Relaxed structures from a DFT study of a Ge dangling bond (backed by three Ge) near the interface of Al2O3 on Ge(001)

They can include metastable forms and reference structures, such as a clean host or a free molecule. Learned potentials proposed many of the starting structures, and made any amorphous part.

A reaction's end (Al52Ge96H5O91, net moment 1 μB), relaxed in r2SCAN:
244
Lattice="11.3521 0 0 0 11.3521 0 0.9681 0.4424 29.8057" pbc="T T T"
O 8.526 8.722 0.076
Ge 5.052 10.554 0.436
Ge 2.056 1.945 0.543
Ge 4.405 4.227 0.487
Ge 10.582 4.851 0.593
Ge 7.484 1.426 0.699
Ge 1.059 6.527 0.82
Ge 7.457 7.424 0.833
Ge 9.877 9.685 0.885
Ge 3.369 0.299 1.884
Ge 5.98 2.931 1.928
Ge 0.3 3.023 1.932
Ge 3.087 5.752 1.94
Ge 5.859 8.795 2.003
Ge 8.864 5.806 2.059
Ge 0.248 8.462 2.085
Ge 8.791 0.064 2.191
Ge 1.762 10.116 3.227
Ge 4.479 7.248 3.339
Ge 10.309 1.536 3.404
Ge 7.356 4.403 3.372
Ge 4.638 1.583 3.501
Ge 1.776 4.307 3.46
Ge 10.182 7.202 3.607
Ge 7.354 10.006 3.554
Ge 0.378 0.12 4.796
Ge 8.816 2.964 4.784
Ge 5.949 5.848 4.784
Ge 3.091 8.675 4.767
Ge 5.992 0.13 4.916
Ge 3.183 2.949 4.909
Ge 0.323 5.738 4.864
Ge 8.789 8.638 4.972
Ge 1.704 7.235 6.24
Ge 4.527 10.048 6.246
Ge 1.748 1.523 6.289
Ge 7.43 1.561 6.28
Ge 4.581 4.42 6.268
Ge 10.228 4.355 6.256
Ge 7.356 7.199 6.306
Ge 10.268 10.09 6.265
Ge 8.853 0.148 7.694
Ge 0.292 2.95 7.675
Ge 5.996 2.988 7.68
Ge 3.141 5.828 7.666
Ge 8.818 5.78 7.677
Ge 0.288 8.634 7.68
Ge 5.945 8.651 7.683
Ge 3.152 11.455 7.697
Ge 4.574 1.545 9.102
Ge 10.249 1.559 9.127
Ge 1.713 4.393 9.088
Ge 7.424 4.374 9.106
Ge 4.541 7.238 9.097
Ge 10.217 7.212 9.115
Ge 1.712 10.05 9.085
Ge 7.394 10.07 9.092
Ge 6.018 0.159 10.541
Ge 3.101 2.933 10.507
Ge 8.819 2.961 10.54
Ge 5.996 5.822 10.461
Ge 11.658 5.806 10.542
Ge 3.108 8.639 10.499
Ge 8.791 8.641 10.528
Ge 11.683 11.485 10.498
Ge 4.569 4.391 11.816
Ge 4.518 10.077 11.87
Ge 10.234 10.11 11.882
Ge 1.694 1.518 12.001
Ge 7.444 1.56 12.015
Ge 10.261 4.343 11.956
Ge 7.354 7.21 11.953
Ge 1.704 7.268 11.971
Ge 3.182 5.775 13.249
Ge 5.939 3.04 13.306
Ge 8.831 5.777 13.323
Ge 5.875 8.668 13.3
Ge 11.627 8.764 13.349
Ge 3.147 11.43 13.39
Ge 8.957 11.51 13.414
Ge 11.561 2.86 13.458
Ge 1.809 4.312 14.635
Ge 7.359 10.09 14.601
Ge 4.655 1.492 14.725
Ge 4.475 7.208 14.75
Ge 10.195 7.305 14.683
Ge 7.452 4.325 14.774
Ge 1.643 10.155 14.914
Ge 10.128 1.623 15.149
Ge 11.768 5.878 15.825
Ge 6.456 0.495 15.978
Ge 6.26 6.06 15.984
Ge 8.56 8.577 16.027
Ge 3.111 2.792 16.1
Ge 2.776 8.361 16.148
Ge 7.936 2.476 16.369
Ge 0.569 0.438 16.565
O 7.463 7.242 16.677
O 1.492 7.061 16.826
H 11.045 5.186 16.995
O 1.77 1.91 17.088
O 6.371 3.139 17.377
O 9.1 9.501 17.381
H 5.95 11.515 17.37
O 3.576 9.124 17.468
O 3.578 3.553 17.646
O 5.77 5.851 17.715
O 8.701 2.326 18.059
O 11.71 10.999 18.086
O 6.472 9.157 18.197
Al 5.242 4.226 18.39
Al 6.595 7.348 18.536
Al 1.84 3.144 18.566
Al 0.986 6.759 18.584
Al 4.778 9.176 18.686
O 1.678 5.089 18.816
Al 7.042 2.414 18.976
O 11.408 3.057 18.979
Al 8.338 9.373 18.984
O 5.764 1.287 19.232
O 1.266 8.322 19.201
O 10.744 6.208 19.328
O 8.132 7.576 19.389
Al 11.691 9.778 19.381
Al 9.863 2.221 19.529
O 5.054 7.677 19.574
O 6.608 3.958 19.731
O 4.359 4.774 19.826
O 10.054 9.166 19.836
O 4.447 10.394 19.926
Al 11.198 4.579 20.028
O 7.696 10.657 20.046
O 2.485 3.008 20.224
Al 6.011 11.295 20.218
O 8.1 1.886 20.347
Al 2.702 4.924 20.334
Al 9.776 7.435 20.319
O 10.256 0.696 20.552
O 9.763 3.739 20.679
O 1.349 10.697 20.698
Al 5.615 4.424 21.13
O 2.954 6.569 21.094
Al 3.086 10.473 21.086
O 1.052 4.966 21.29
Al 4.522 7.496 21.264
Al 8.54 11.668 21.342
Al 8.399 3.122 21.6
Al 11.61 0.44 21.651
O 5.645 6.12 21.702
O 11.16 7.382 21.716
O 8.766 6.972 21.813
Al 2.717 2.388 21.869
Al 1.39 6.618 21.926
O 3.436 0.651 22.019
O 3.502 8.989 22.004
O 6.25 11.516 21.997
O 4.563 3.293 22.06
O 6.232 8.507 22.111
O 0.956 1.896 22.325
O 7.257 4.21 22.344
Al 7.064 6.973 22.281
O 8.81 1.674 22.575
O 8.487 10.339 22.671
Al 10.029 7.106 23.046
Al 4.893 0.597 23.066
Al 6.746 9.869 23.106
O 11.258 10.891 23.159
O 2.57 3.25 23.498
O 1.698 6.724 23.596
Al 4.293 3.456 23.807
Al 3.837 9.062 23.761
O 5.096 10.373 23.874
Al 0.894 2.685 24.045
O 7.384 6.435 23.955
Al 9.741 10.252 23.962
Al 7.101 4.582 24.101
O 10.372 5.787 24.225
O 9.993 8.459 24.169
O 4.82 1.826 24.318
Al 8.852 1.831 24.288
O 4.419 7.589 24.385
O 10.284 2.887 24.452
O 5.295 4.767 24.528
O 7.362 2.759 24.582
O 2.574 10.017 24.64
Al 1.034 10.91 24.563
Al 12.117 5.926 24.725
O 7.126 9.117 24.834
O 9.019 11.565 24.999
O 1.313 1.231 25.054
O 0.861 4.238 25.179
Al 9.924 4.404 25.374
Al 4.886 6.334 25.437
Al 7.621 7.464 25.375
O 11.206 10.062 25.594
O 8.153 4.71 25.681
Al 10.695 8.267 25.92
Al 5.166 1.468 26.059
O 11.992 6.968 26.161
O 6.574 11.734 26.184
Al 7.295 3.237 26.338
Al 6.411 9.974 26.271
O 9.031 7.632 26.406
Al 3.241 10.147 26.364
O 3.711 0.582 26.463
O 6.318 6.877 26.47
O 2.739 3.096 26.679
O 3.751 5.86 26.719
Al 8.386 11.667 26.737
Al 2.109 1.43 26.766
O 5.646 2.978 26.827
O 8.522 2.148 26.912
Al 0.932 3.832 26.947
O 2.755 8.501 26.943
O 4.872 9.602 26.959
O 10.45 4.133 27.066
O 1.68 10.969 27.23
Al 2.159 6.83 27.263
O 7.912 9.957 27.315
O 11.893 2.173 27.45
Al 11.257 10.547 27.453
Al 3.466 4.334 27.64
O 9.971 11.719 27.596
O 10.701 8.875 27.656
Al 10.126 2.231 27.79
O 1.757 5.087 27.883
H 10.31 5.312 28.029
Al 8.956 8.653 27.96
H 10.932 6.755 28.21
Al 6.351 6.818 28.282
Al 3.844 8.618 28.442
O 10.401 6.098 28.685
O 6.237 5.171 28.864
O 7.909 7.515 28.908
H 5.589 10.487 28.892
O 2.557 1.378 28.99
O 2.468 7.367 28.966
Al 2.119 11.047 29.004
O 5.167 7.735 29.07
O 11.759 10.767 29.304
O 9.602 2.622 29.431
O 3.953 3.761 29.375
O 3.3 9.945 29.446
O 7.343 0.739 29.664

A reaction's end (Al52Ge96H5O91, net moment 1 μB), relaxed in r2SCAN:
244
Lattice="11.3521 0 0 0 11.3521 0 0.9681 0.4424 29.8057" pbc="T T T"
O 8.542 8.754 0.105
Ge 0.482 6.853 0.34
Ge 5.006 10.582 0.438
Ge 2.049 1.943 0.528
Ge 4.342 4.311 0.489
Ge 7.457 1.448 0.68
Ge 10.426 4.9 0.705
Ge 7.486 7.444 0.844
Ge 9.861 9.749 0.91
Ge 0.252 3.057 1.833
Ge 3.358 0.344 1.916
Ge 5.966 3.003 1.917
Ge 3.047 5.92 1.883
Ge 5.844 8.81 1.968
Ge 0.255 8.524 2.129
Ge 8.748 0.113 2.216
Ge 8.832 5.902 2.215
Ge 1.704 4.431 3.348
Ge 4.492 7.276 3.348
Ge 1.781 10.162 3.254
Ge 10.281 1.603 3.381
Ge 7.317 4.441 3.421
Ge 4.628 1.66 3.5
Ge 7.309 10.043 3.548
Ge 10.187 7.302 3.676
Ge 0.356 0.178 4.785
Ge 3.116 3.039 4.84
Ge 8.802 3.009 4.802
Ge 5.935 5.89 4.832
Ge 3.111 8.709 4.781
Ge 5.964 0.183 4.92
Ge 0.308 5.79 4.88
Ge 8.754 8.716 5.005
Ge 1.702 7.28 6.246
Ge 1.733 1.587 6.267
Ge 7.412 1.6 6.286
Ge 10.216 4.399 6.268
Ge 4.524 4.467 6.256
Ge 7.351 7.243 6.336
Ge 4.519 10.096 6.261
Ge 10.246 10.16 6.274
Ge 3.133 0.155 7.689
Ge 8.832 0.199 7.715
Ge 0.278 2.989 7.681
Ge 5.956 3.027 7.668
Ge 8.812 5.82 7.696
Ge 3.118 5.871 7.685
Ge 0.272 8.683 7.673
Ge 5.934 8.695 7.701
Ge 4.557 1.58 9.107
Ge 10.236 1.602 9.137
Ge 1.698 4.427 9.1
Ge 7.396 4.409 9.1
Ge 4.529 7.276 9.107
Ge 10.212 7.254 9.123
Ge 1.697 10.096 9.08
Ge 7.385 10.106 9.107
Ge 6.002 0.191 10.548
Ge 11.667 0.167 10.504
Ge 3.087 2.965 10.517
Ge 8.794 2.996 10.542
Ge 5.981 5.854 10.468
Ge 3.09 8.677 10.499
Ge 8.782 8.673 10.539
Ge 11.646 5.84 10.551
Ge 4.559 4.418 11.823
Ge 4.506 10.103 11.875
Ge 10.227 10.137 11.891
Ge 1.683 1.543 12.008
Ge 7.433 1.586 12.021
Ge 10.244 4.372 11.956
Ge 7.346 7.235 11.959
Ge 1.698 7.297 11.977
Ge 5.931 3.064 13.31
Ge 3.172 5.798 13.257
Ge 8.82 5.799 13.331
Ge 5.863 8.687 13.305
Ge 11.621 8.786 13.357
Ge 3.137 11.452 13.396
Ge 8.945 11.531 13.421
Ge 11.547 2.883 13.46
Ge 1.802 4.326 14.639
Ge 7.352 10.1 14.607
Ge 4.654 1.507 14.724
Ge 10.193 7.321 14.687
Ge 7.453 4.332 14.78
Ge 4.474 7.221 14.758
Ge 1.645 10.165 14.922
Ge 10.128 1.634 15.156
Ge 11.763 5.89 15.83
Ge 6.45 0.503 15.982
Ge 6.26 6.064 15.988
Ge 8.556 8.584 16.031
Ge 3.11 2.8 16.099
Ge 2.776 8.366 16.16
Ge 7.939 2.477 16.377
Ge 0.571 0.439 16.57
O 7.469 7.24 16.676
O 1.496 7.061 16.831
H 11.037 5.199 16.998
O 1.774 1.909 17.086
O 6.381 3.128 17.381
O 9.104 9.502 17.385
H 5.94 11.531 17.376
O 3.581 9.125 17.478
O 3.589 3.545 17.646
O 5.78 5.843 17.72
O 8.709 2.314 18.063
O 11.719 10.99 18.087
O 6.479 9.145 18.201
Al 5.255 4.216 18.396
Al 6.605 7.339 18.546
Al 1.848 3.133 18.572
Al 0.998 6.744 18.592
Al 4.787 9.164 18.694
O 1.693 5.074 18.811
Al 7.054 2.396 18.983
O 11.417 3.043 18.982
Al 8.355 9.358 18.991
O 5.78 1.262 19.23
O 1.278 8.311 19.201
O 10.756 6.191 19.334
O 8.144 7.562 19.393
Al 11.705 9.766 19.384
Al 9.873 2.201 19.536
O 5.064 7.663 19.579
O 6.616 3.94 19.732
O 4.371 4.755 19.832
O 10.069 9.148 19.837
O 4.461 10.376 19.939
Al 11.204 4.561 20.036
O 7.71 10.637 20.054
O 2.499 2.989 20.226
Al 6.027 11.276 20.228
Al 2.714 4.907 20.335
Al 9.791 7.419 20.33
O 8.113 1.866 20.351
O 10.27 0.674 20.553
O 9.774 3.718 20.687
O 1.366 10.679 20.698
Al 5.629 4.401 21.138
O 2.963 6.554 21.088
Al 3.1 10.451 21.098
O 1.065 4.945 21.287
Al 4.534 7.476 21.27
Al 8.555 11.639 21.353
Al 8.415 3.094 21.611
Al 11.625 0.42 21.653
O 5.656 6.099 21.706
O 11.175 7.36 21.724
O 8.782 6.947 21.819
Al 2.734 2.368 21.873
Al 1.404 6.593 21.932
O 3.451 0.627 22.028
O 3.515 8.966 22.018
O 6.27 11.499 22.004
O 4.579 3.266 22.067
O 6.247 8.484 22.117
O 0.973 1.874 22.326
O 7.269 4.186 22.343
Al 7.079 6.949 22.286
O 8.827 1.644 22.578
O 8.51 10.307 22.678
Al 4.911 0.572 23.074
Al 10.046 7.073 23.057
Al 6.767 9.841 23.117
O 11.281 10.864 23.156
O 2.585 3.226 23.502
O 1.727 6.675 23.595
Al 4.307 3.428 23.817
Al 3.858 9.036 23.776
O 5.113 10.347 23.875
O 7.4 6.405 23.956
Al 9.77 10.218 23.975
Al 0.91 2.656 24.051
Al 7.118 4.552 24.102
O 10.395 5.753 24.232
O 10.01 8.423 24.182
O 4.824 1.795 24.33
Al 8.866 1.797 24.292
O 10.301 2.852 24.443
O 4.433 7.566 24.411
O 5.314 4.738 24.533
O 7.373 2.726 24.572
Al 1.059 10.879 24.561
Al 12.145 5.894 24.737
O 2.586 9.959 24.674
O 7.136 9.082 24.84
O 9.021 11.528 24.998
O 1.339 1.199 25.059
O 0.877 4.202 25.187
Al 9.942 4.367 25.379
Al 4.905 6.3 25.448
Al 7.644 7.432 25.377
O 11.225 10.042 25.581
O 8.168 4.672 25.677
Al 10.724 8.22 25.941
Al 5.17 1.426 26.07
O 12.037 6.948 26.155
O 6.568 11.681 26.186
Al 7.303 3.2 26.329
Al 6.402 9.922 26.279
O 9.049 7.588 26.41
Al 3.223 10.087 26.405
O 3.723 0.529 26.48
O 6.341 6.852 26.479
O 2.757 3.061 26.701
O 3.744 5.824 26.703
Al 8.377 11.625 26.732
Al 2.133 1.391 26.78
O 5.662 2.933 26.829
O 8.511 2.102 26.909
O 4.855 9.533 26.947
Al 0.933 3.777 26.951
O 10.458 4.012 27.048
O 2.706 8.475 27.091
Al 2.179 6.774 27.298
O 7.899 9.912 27.331
O 1.691 10.932 27.25
Al 11.261 10.546 27.438
O 11.928 2.111 27.482
O 10.685 8.899 27.634
O 9.966 11.692 27.578
Al 3.45 4.325 27.659
Al 10.136 2.192 27.763
O 1.731 5.044 27.893
Al 8.977 8.621 27.947
Al 6.43 6.828 28.291
H 10.326 4.926 28.375
Al 3.916 8.552 28.499
O 6.16 5.194 28.846
O 8.028 7.436 28.924
H 5.485 10.585 28.888
O 2.621 1.313 29.004
Al 2.124 10.995 29.025
O 2.845 7.052 29.051
O 5.381 7.888 29.095
O 10.218 5.462 29.202
H 11.817 7.959 29.161
O 11.753 10.785 29.32
O 9.631 2.534 29.425
O 3.945 3.755 29.39
O 3.246 9.835 29.503
O 7.298 0.765 29.675

A reaction's end (Al52Ge96H5O91, net moment 1 μB), relaxed in r2SCAN:
244
Lattice="11.3521 0 0 0 11.3521 0 0.9681 0.4424 29.8057" pbc="T T T"
O 8.476 8.646 0.046
H 7.062 4.442 0.31
Ge 4.986 10.607 0.396
Ge 4.173 4.262 0.457
Ge 7.514 1.418 0.614
Ge 1.95 1.873 0.591
Ge 10.5 4.994 0.719
Ge 1.054 6.582 0.83
Ge 7.398 7.351 0.803
Ge 9.801 9.668 0.847
Ge 6.357 3.458 1.297
Ge 0.147 3.007 1.838
Ge 3.348 0.339 1.924
Ge 5.765 8.765 1.901
Ge 2.971 5.728 2.043
Ge 0.207 8.512 2.082
Ge 8.685 0.036 2.189
Ge 8.827 5.904 2.226
Ge 1.732 10.148 3.237
Ge 4.414 7.261 3.329
Ge 10.2 1.542 3.376
Ge 7.287 4.412 3.389
Ge 1.6 4.277 3.458
Ge 7.236 9.971 3.52
Ge 4.574 1.629 3.556
Ge 10.176 7.307 3.672
Ge 0.311 0.151 4.777
Ge 8.722 2.949 4.787
Ge 5.865 5.851 4.783
Ge 3.031 8.683 4.77
Ge 5.926 0.13 4.913
Ge 3.059 2.961 4.912
Ge 0.243 5.759 4.9
Ge 8.706 8.684 4.991
Ge 1.663 1.52 6.31
Ge 7.358 1.551 6.293
Ge 4.481 4.437 6.258
Ge 10.139 4.355 6.258
Ge 1.655 7.242 6.256
Ge 7.295 7.195 6.302
Ge 4.46 10.05 6.255
Ge 10.198 10.131 6.266
Ge 8.796 0.169 7.717
Ge 5.912 2.995 7.664
Ge 11.569 2.966 7.685
Ge 3.083 5.844 7.688
Ge 8.75 5.783 7.685
Ge 5.894 8.652 7.685
Ge 11.576 8.654 7.67
Ge 3.089 11.458 7.704
Ge 4.514 1.55 9.105
Ge 10.193 1.572 9.146
Ge 1.655 4.4 9.094
Ge 7.351 4.374 9.101
Ge 4.494 7.247 9.11
Ge 10.163 7.221 9.111
Ge 1.652 10.054 9.091
Ge 7.345 10.07 9.096
Ge 5.97 0.166 10.54
Ge 3.048 2.94 10.513
Ge 8.758 2.972 10.545
Ge 5.947 5.827 10.471
Ge 11.609 5.819 10.542
Ge 3.059 8.649 10.503
Ge 8.747 8.647 10.533
Ge 11.633 11.495 10.508
Ge 4.523 4.392 11.821
Ge 4.477 10.082 11.873
Ge 10.194 10.11 11.891
Ge 1.653 1.522 12.01
Ge 7.402 1.56 12.019
Ge 10.215 4.351 11.952
Ge 7.317 7.213 11.957
Ge 1.667 7.272 11.975
Ge 5.907 3.047 13.306
Ge 3.146 5.78 13.256
Ge 8.799 5.784 13.326
Ge 5.841 8.672 13.303
Ge 11.6 8.769 13.355
Ge 3.116 11.438 13.395
Ge 8.918 11.511 13.421
Ge 11.525 2.871 13.46
Ge 1.781 4.313 14.643
Ge 7.327 10.086 14.613
Ge 4.638 1.492 14.722
Ge 10.176 7.303 14.683
Ge 7.433 4.318 14.773
Ge 4.457 7.204 14.753
Ge 1.627 10.153 14.921
Ge 10.112 1.618 15.152
Ge 11.748 5.883 15.838
Ge 6.434 0.496 15.988
Ge 6.251 6.057 15.987
Ge 8.549 8.574 16.026
Ge 3.104 2.795 16.096
Ge 2.772 8.361 16.156
Ge 7.933 2.469 16.374
Ge 0.568 0.441 16.568
O 7.467 7.229 16.672
O 1.485 7.061 16.825
H 11.027 5.195 17.01
O 1.775 1.905 17.086
O 6.393 3.137 17.376
O 9.117 9.493 17.371
H 5.912 11.533 17.379
O 3.596 9.118 17.464
O 3.592 3.544 17.64
O 5.774 5.847 17.718
O 8.722 2.323 18.056
O 11.719 10.997 18.085
O 6.494 9.148 18.188
Al 5.264 4.218 18.395
Al 6.614 7.342 18.546
Al 1.862 3.142 18.572
Al 1.011 6.758 18.593
Al 4.801 9.171 18.683
O 1.708 5.088 18.811
Al 7.076 2.416 18.984
O 11.433 3.057 18.976
Al 8.371 9.363 18.983
O 5.801 1.285 19.222
O 1.296 8.326 19.195
O 10.772 6.204 19.333
O 8.157 7.569 19.389
Al 11.719 9.779 19.387
Al 9.892 2.213 19.533
O 5.079 7.676 19.578
O 6.635 3.961 19.722
O 4.385 4.757 19.833
O 10.084 9.155 19.831
O 4.483 10.401 19.912
Al 11.226 4.576 20.034
O 7.734 10.654 20.034
O 2.511 3.003 20.226
Al 6.052 11.293 20.21
Al 2.73 4.923 20.335
Al 9.807 7.428 20.328
O 8.133 1.884 20.353
O 10.292 0.688 20.547
O 9.797 3.732 20.682
O 1.384 10.703 20.69
Al 5.653 4.413 21.135
O 2.986 6.571 21.084
Al 3.124 10.483 21.075
O 1.085 4.965 21.286
Al 4.556 7.493 21.275
Al 8.57 11.655 21.348
Al 8.446 3.108 21.615
Al 11.645 0.441 21.655
O 5.682 6.112 21.695
O 11.197 7.379 21.722
O 8.809 6.944 21.813
Al 2.757 2.381 21.871
Al 1.427 6.616 21.927
O 3.488 0.651 22.013
O 3.539 9 21.985
O 6.314 11.53 21.982
O 4.613 3.267 22.062
O 6.287 8.502 22.096
O 1.001 1.889 22.335
O 7.294 4.196 22.339
Al 7.105 6.961 22.276
O 8.88 1.66 22.573
O 8.537 10.32 22.669
Al 4.955 0.608 23.053
Al 10.071 7.072 23.056
Al 6.798 9.853 23.108
O 11.309 10.882 23.159
O 2.619 3.245 23.497
O 1.761 6.706 23.587
Al 3.883 9.085 23.737
Al 4.34 3.44 23.811
O 5.151 10.379 23.849
O 7.431 6.413 23.947
Al 9.8 10.22 23.963
Al 0.953 2.675 24.07
Al 7.155 4.566 24.099
O 10.447 5.753 24.225
O 10.014 8.423 24.18
O 4.873 1.814 24.329
Al 8.929 1.808 24.286
O 4.482 7.595 24.288
O 10.358 2.867 24.466
O 5.344 4.753 24.515
O 7.432 2.735 24.558
O 2.628 10.012 24.644
Al 1.086 10.907 24.569
Al 0.848 5.904 24.73
O 7.16 9.098 24.834
O 9.066 11.535 24.988
O 1.394 1.223 25.067
O 0.947 4.222 25.21
Al 10.006 4.389 25.406
Al 4.872 6.337 25.362
Al 7.643 7.441 25.367
O 11.261 10.022 25.571
O 8.218 4.682 25.678
Al 10.723 8.206 25.936
Al 5.228 1.45 26.072
O 12.039 6.951 26.146
O 6.629 11.702 26.191
Al 7.379 3.194 26.306
Al 6.451 9.945 26.282
O 6.298 6.872 26.431
O 9.048 7.561 26.404
Al 3.267 10.137 26.371
O 3.773 0.568 26.49
O 3.664 5.905 26.565
Al 8.442 11.628 26.728
Al 2.203 1.446 26.801
O 5.752 2.944 26.836
O 2.874 3.122 26.765
O 8.591 2.117 26.908
O 4.896 9.578 26.941
Al 1.057 3.841 26.991
O 2.747 8.526 27.012
O 10.54 4.071 27.079
O 1.717 10.955 27.233
Al 2.153 6.829 27.283
O 7.948 9.902 27.329
Al 11.292 10.501 27.41
O 12.005 2.166 27.455
O 10.043 11.698 27.539
O 10.701 8.857 27.637
Al 10.232 2.205 27.736
Al 3.638 4.435 27.681
O 1.848 5.094 27.96
Al 8.978 8.554 27.956
Al 6.238 6.834 28.225
H 10.508 5.095 28.326
Al 3.864 8.635 28.483
O 5.413 5.259 28.574
H 5.475 10.644 28.833
O 7.903 7.335 28.877
O 2.562 1.306 29.02
O 2.6 7.313 29.005
Al 2.098 10.993 29.01
O 10.494 5.738 29.089
O 5.29 7.916 29.119
O 11.738 10.712 29.293
O 9.777 2.458 29.423
O 3.844 3.637 29.503
O 3.283 9.92 29.523
O 7.313 0.757 29.64
